Relaxed surfaces of PbYCuS3 (Pnma)

Miller indices refer to the conventional cell with roughly a = 10.3 Å, b = 3.9 Å, c = 13.0 Å. A slab's termination, or an adsorbate's site, needn't be the most stable one. Unless it was free, the lattice is the bulk crystal's, which may come from another functional.

A (013) slab (16 Cu, 16 Pb, 48 S and 16 Y atoms), relaxed in r2SCAN with the first 44 atoms held:
96
Lattice="10.2839 0 0 0 17.5069 0 0 0 26.4156" pbc="T T F"
Pb 8.034 0.663 11.034
Pb 7.391 9.416 11.034
S 7.555 3.65 11.097
S 7.871 12.403 11.097
S 5.623 6.953 11.446
S 9.803 15.706 11.446
S 9.31 7.056 11.54
S 6.116 15.809 11.54
Y 4.938 4.279 11.668
Y 0.204 13.033 11.668
Y 10.08 4.474 11.844
Y 5.346 13.227 11.844
S 4.168 1.698 11.972
S 0.974 10.451 11.972
S 0.481 1.801 12.066
S 4.661 10.554 12.066
S 2.413 5.104 12.415
S 2.729 13.857 12.415
Pb 2.892 8.091 12.478
Pb 2.249 16.844 12.478
Cu 2.394 2.785 12.958
Cu 2.748 11.538 12.958
Cu 7.536 3.336 13.458
Cu 7.89 12.09 13.458
Pb 7.391 6.784 13.938
Pb 8.034 15.537 13.938
S 7.555 1.017 14.001
S 7.871 9.771 14.001
S 5.623 4.32 14.35
S 9.803 13.074 14.35
S 9.31 4.423 14.443
S 6.116 13.177 14.443
Y 4.938 1.647 14.572
Y 0.204 10.4 14.572
Y 10.08 1.842 14.748
Y 5.346 10.595 14.748
S 0.974 7.819 14.876
S 4.168 16.572 14.876
S 4.661 7.922 14.97
S 0.481 16.675 14.97
S 2.413 2.471 15.319
S 2.729 11.225 15.319
Pb 2.892 5.458 15.382
Pb 2.249 14.212 15.382
S 7.541 6.271 8.164
Cu 7.505 8.492 8.16
S 7.884 15.024 8.164
Cu 7.921 17.245 8.16
Pb 7.995 3.091 8.353
Pb 7.431 11.844 8.353
S 9.825 0.882 8.534
S 5.6 9.635 8.534
S 6.134 0.95 8.653
S 9.291 9.703 8.653
Y 4.963 6.951 8.914
Y 0.179 15.705 8.914
S 4.239 4.387 9.084
Y 10.055 7.156 9.055
S 0.903 13.14 9.084
Y 5.371 15.909 9.055
S 0.428 4.478 9.181
S 4.714 13.231 9.181
S 2.419 7.731 9.483
S 2.722 16.485 9.483
Pb 2.094 2.094 9.601
Pb 3.048 10.847 9.601
Cu 2.395 5.401 9.988
Cu 2.746 14.155 9.988
Cu 7.537 5.999 10.488
Cu 7.888 14.753 10.488
Cu 2.395 0.122 15.928
Cu 2.746 8.875 15.928
Cu 7.537 0.72 16.428
Cu 7.888 9.473 16.428
Pb 7.236 4.027 16.815
Pb 8.19 12.781 16.815
S 7.864 7.143 16.933
S 7.561 15.897 16.933
S 5.57 1.643 17.234
S 9.856 10.396 17.234
S 9.381 1.734 17.332
S 6.045 10.488 17.332
Y 0.229 7.719 17.361
Y 4.913 16.472 17.361
Y 5.321 7.923 17.502
Y 10.105 16.677 17.502
S 0.992 5.171 17.762
S 4.149 13.925 17.762
S 4.683 5.239 17.882
S 0.458 13.992 17.882
Pb 2.853 3.03 18.062
Pb 2.289 11.783 18.062
Cu 2.779 6.382 18.256
S 2.743 8.604 18.251
Cu 2.363 15.136 18.256
S 2.399 17.357 18.251

A (213) slab (20 Cu, 20 Pb, 60 S and 20 Y atoms), relaxed in r2SCAN with the first 60 atoms held:
120
Lattice="12.9308 0 0 -5.8027 15.99 0 0 0 29.4583" pbc="T T F"
S 0.482 7.408 11.91
Cu -0.929 9.228 11.896
Y 2.282 9.432 12.023
Cu 8.72 1.107 12.07
Y 5.509 1.292 12.224
Y 8.748 9.645 12.177
S 4.015 11.587 12.167
S 4.438 15.341 12.234
Cu 5.536 9.831 12.331
Y 11.974 1.505 12.378
Cu 2.254 1.71 12.505
S 0.843 3.53 12.491
S 8.105 7.005 12.707
Pb 6.61 13.127 12.678
S 4.364 7.815 12.813
S -0.87 14.712 12.868
Pb 3.557 4.904 12.994
S -4.752 15.698 12.969
Pb 8.323 4.211 13.935
S -2.102 9.407 13.961
S 7.516 1.3 14.116
S 6.947 10.392 14.062
S 3.776 2.11 14.223
Pb -0.532 11.978 14.252
S -1.894 5.585 14.439
Cu 9.626 7.405 14.424
Y -0.094 7.609 14.552
Cu 0.541 15.274 14.599
Y 6.372 7.822 14.705
S 1.639 9.764 14.696
S 2.062 13.518 14.762
Y -2.67 15.46 14.753
Cu 3.16 8.008 14.86
Y 3.795 15.672 14.906
S 11.398 1.707 15.02
Cu 7.006 15.877 15.034
S 5.729 5.182 15.235
Pb 4.234 11.304 15.207
S 1.988 5.992 15.342
S -3.246 12.889 15.396
Pb 1.181 3.081 15.523
S 5.803 13.875 15.497
Pb 5.947 2.388 16.464
S 8.453 7.584 16.49
S 4.571 8.57 16.59
S -0.663 15.467 16.645
S 1.399 0.287 16.751
Pb -2.908 10.155 16.78
S 8.661 3.762 16.967
Cu 7.25 5.582 16.953
Y 10.461 5.786 17.08
Cu -1.835 13.451 17.127
Y 3.996 5.999 17.234
S -0.737 7.941 17.224
S -0.314 11.695 17.291
Y 7.885 13.637 17.281
Cu 0.784 6.185 17.388
Y 1.419 13.85 17.435
S 3.219 15.874 17.548
Cu 4.63 14.054 17.562
S 9.457 2.146 7.741
S -0.214 10.719 7.68
Cu 10.975 3.448 8.509
Pb 0.323 8.3 8.713
S 2.669 13.073 8.935
S -0.567 5.021 8.959
Pb 4.28 15.732 9.148
Cu 1.479 11.062 9.162
S 2.963 9.272 9.409
Y 4.611 11.409 9.618
S 6.418 13.463 9.604
S -0.303 1.234 9.709
Y 8.104 2.904 9.793
Y -1.671 11.205 9.761
Y 1.367 3.429 9.941
S 3.18 5.418 9.979
S -2.391 8.759 10.168
Cu 7.613 11.687 10.198
Pb -4.347 15.224 10.176
S 7.31 0.512 10.344
S 6.681 9.664 10.265
S 3.404 1.565 10.43
Cu 4.337 3.579 10.401
Pb 5.532 6.859 10.517
Pb -1.781 5.923 11.24
S -3.523 12.203 11.4
S 6.251 4 11.476
S 0.27 11.22 11.491
Pb 2.031 13.713 11.513
S 9.846 3.114 11.702
S -0.342 4.178 17.756
Pb 1.67 9.569 17.946
S 3.253 3.291 17.982
S 3.431 12.062 17.968
S 7.224 11.079 18.059
Pb 11.285 1.369 18.218
Pb 3.972 0.433 18.941
S 6.1 5.727 19.028
Cu 5.167 3.712 19.057
S 2.194 6.78 19.114
S -2.98 13.617 19.194
Pb 8.048 8.058 19.282
Cu -3.912 11.595 19.26
S 6.093 14.523 19.29
S 6.324 1.874 19.479
Y 8.138 3.863 19.517
Y 1.4 4.388 19.665
S 9.807 6.058 19.75
Y 5.372 12.077 19.697
Y -0.909 11.872 19.84
S -2.717 9.819 19.854
S 0.739 14.01 20.049
Pb -0.579 7.55 20.31
Cu 2.222 12.219 20.296
S 10.071 2.271 20.5
S 1.032 10.209 20.523
Pb 3.379 14.982 20.745
Cu 11.46 3.844 20.949
S 0.047 5.146 21.717
S 3.916 12.563 21.778

A (213) slab (20 Cu, 20 Pb, 60 S and 20 Y atoms), relaxed in r2SCAN with the first 36 atoms held:
120
Lattice="12.9308 0 0 -5.8027 15.99 0 0 0 27.0016" pbc="T T F"
Pb -3.945 14.95 11.45
S -2.45 8.828 11.479
S 7.309 0.545 11.64
S 6.74 9.638 11.585
S 3.427 1.531 11.74
Pb 5.933 6.727 11.766
Pb 10.699 6.034 12.707
S 0.274 11.23 12.733
S -3.607 12.215 12.833
S 9.892 3.123 12.888
S 6.152 3.933 12.994
Pb 1.844 13.801 13.023
S 0.482 7.408 13.21
Cu -0.929 9.228 13.196
Y 2.282 9.432 13.324
Cu 8.72 1.107 13.37
Y 5.509 1.292 13.525
Y 8.748 9.645 13.477
S 4.015 11.587 13.468
S 4.438 15.341 13.534
Cu 5.536 9.831 13.631
Y 11.974 1.505 13.678
Cu 2.254 1.71 13.805
S 0.843 3.53 13.791
S 8.105 7.005 14.007
Pb 6.61 13.127 13.978
S 4.364 7.815 14.114
S -0.87 14.712 14.168
Pb 3.557 4.904 14.295
S -4.752 15.698 14.269
Pb 8.323 4.211 15.235
S -2.102 9.407 15.261
S 7.516 1.3 15.416
S 6.947 10.392 15.362
S 3.776 2.11 15.523
Pb -0.532 11.978 15.552
S 0.148 15.166 6.951
S 1.735 6.643 7.633
S -2.224 7.384 7.731
S 5.096 14.925 7.714
Pb 3.545 8.836 8.007
Pb -0.123 1.142 8.127
S -4.07 15.145 8.054
S 5.265 11.187 8.183
Y 7.033 13.167 8.402
S 1.984 3.059 8.501
Cu 4.077 13.079 8.479
Pb 4.437 0.434 8.61
S 5.566 7.114 8.581
Y 0.551 13.249 8.566
Cu 0.77 4.958 8.712
Y 10.284 4.992 8.699
Y 3.753 5.108 8.712
S -0.11 10.723 8.871
S 9.657 2.443 9.016
S -3.833 11.498 9.037
Cu -2.88 13.532 9.041
S 5.763 3.306 9.171
Cu 6.726 5.299 9.172
Pb 8.728 8.547 9.24
Pb -0.063 7.862 9.428
S 2.613 13.028 10.199
Pb 4.267 15.628 10.265
S -0.709 4.898 10.399
S 8.513 5.779 10.432
S -1.157 14.06 10.371
Cu 1.434 10.938 10.551
S 2.925 9.216 10.676
Cu 11.058 2.854 10.807
S -0.306 1.143 10.95
Y 4.701 11.24 10.85
Y -1.799 11.408 10.924
Y 7.845 3.049 10.959
S 6.41 13.452 10.975
Cu 7.933 11.656 11.076
Y 1.476 3.271 11.203
Cu 4.659 3.52 11.234
S 3.23 5.348 11.279
S -1.904 5.59 15.722
Cu 9.597 7.418 15.768
Y -0.151 7.666 15.798
Cu 0.52 15.272 15.926
Y 6.411 7.889 16.042
S 2.043 13.475 16.026
S 1.631 9.795 16.052
Y -2.678 15.52 16.078
Cu 3.198 8.084 16.195
Y 3.753 15.688 16.151
S 11.331 1.722 16.325
Cu 12.822 0 16.45
S 5.743 5.159 16.57
S 2.034 6.04 16.602
S -3.321 12.868 16.631
Pb 4.187 11.3 16.737
S 5.841 13.9 16.803
Pb 1.389 3.076 17.574
Pb 5.528 2.391 17.762
Cu 7.53 5.639 17.83
S 8.494 7.632 17.83
S 4.599 8.495 17.985
Cu -1.598 13.395 17.96
S -0.644 15.43 17.964
S 1.436 0.215 18.131
Y 10.503 5.83 18.29
Y 3.972 5.945 18.303
Cu 0.555 5.98 18.29
S 8.691 3.823 18.421
Pb -3.112 10.504 18.392
Y 7.902 13.679 18.436
S -0.658 7.879 18.501
Cu 4.377 13.849 18.523
Y 1.42 13.761 18.6
S 3.188 15.74 18.819
Pb 1.448 9.796 18.874
S -0.408 11.783 18.948
Pb 10.711 2.102 18.995
S 3.549 3.554 19.27
S 3.357 12.003 19.288
S -0.41 4.294 19.369
S 8.306 11.762 20.051

A (113) slab (16 Cu, 16 Pb, 48 S and 16 Y atoms), relaxed in r2SCAN with the first 39 atoms held:
96
Lattice="11.0054 0 0 4.1875 16.9987 0 0 0 26.0602" pbc="T T F"
Y 2.252 6.764 10.947
Y 4.727 14.969 10.888
S 2.194 4.025 11.346
S 4.749 12.305 11.39
Cu 10.182 6.35 11.808
Cu 12.607 14.767 11.905
S 8.395 7.804 12.147
Pb 3.149 1.253 12.223
Y 7.057 5.38 12.174
S 4.698 6.81 12.207
Pb 10.745 9.762 12.231
S 5.639 3.07 12.258
S 9.502 4.129 12.336
S 7.086 15.237 12.293
Pb 9.252 1.114 12.406
Pb 5.843 9.604 12.398
S 11.891 12.556 12.422
S 10.949 16.296 12.371
S 8.194 11.562 12.482
Y 9.532 13.986 12.455
Cu 3.982 4.598 12.725
Cu 6.407 13.016 12.821
S 11.84 7.061 13.239
S 14.395 15.341 13.283
Y 11.861 4.397 13.741
Y 3.332 12.602 13.683
S 0.798 1.658 14.141
S 3.353 9.937 14.185
Cu 8.786 3.982 14.603
Cu 11.211 12.4 14.699
S 6.999 5.436 14.942
Y 5.661 3.013 14.969
S 3.302 4.443 15.002
Pb 9.349 7.394 15.026
Pb 5.941 15.884 15.018
S 4.244 0.703 15.053
S 8.107 1.762 15.131
S 5.691 12.87 15.088
S 9.554 13.929 15.166
S 13.58 10.949 7.048
S 1.712 2.873 7.606
Y 2.058 0.378 8.382
Y 3.724 9.134 8.398
S 3.519 6.51 8.552
S 6.087 14.778 8.57
Pb 3.894 3.72 9.01
Pb 12.302 11.877 9.094
S 9.786 10.161 9.26
Pb 10.669 3.412 9.511
S 7.161 5.475 9.512
Y 8.459 7.761 9.526
Cu 11.447 8.695 9.535
S 6.137 9.193 9.454
Cu 9.71 0.014 9.604
S 4.322 0.617 9.563
S 8.243 1.642 9.568
S 10.879 6.522 9.559
Pb 7.642 12.024 9.64
S 13.27 14.885 9.64
Cu 5.459 6.925 9.66
S 9.639 13.98 9.741
Y 10.993 16.392 9.797
Cu 7.836 15.343 9.941
S 0.634 0.766 10.551
S 13.295 9.481 10.566
Pb 4.302 7.274 14.974
S 6.771 9.18 15.233
S 10.531 10.211 15.276
Y 8.134 11.602 15.252
Pb 12.126 15.74 15.536
Cu 2.555 2.19 15.582
Cu 4.99 10.618 15.68
S 10.475 4.579 16.072
S 13.005 12.89 16.173
Y 10.549 1.927 16.404
Y 13.008 10.139 16.406
S 1.883 7.531 16.939
S 14.629 16.212 16.987
Cu 7.078 1.402 17.081
Cu 9.48 9.772 17.216
Pb 4.408 13.483 17.507
Y 4.256 0.665 17.677
S 5.591 3.015 17.72
Pb 3.017 5.084 17.719
Pb 7.601 5.28 17.671
S 1.871 2.082 17.835
S 8.974 7.717 17.945
Cu 3.75 8.246 17.871
Y 6.674 9.083 17.876
S 4.265 10.433 17.918
S 8.061 11.384 17.932
Cu 5.532 16.928 17.864
Pb 9.463 14.01 17.953
S 7.082 15.316 17.996
S 10.862 16.448 18.058
S 5.325 6.729 18.305
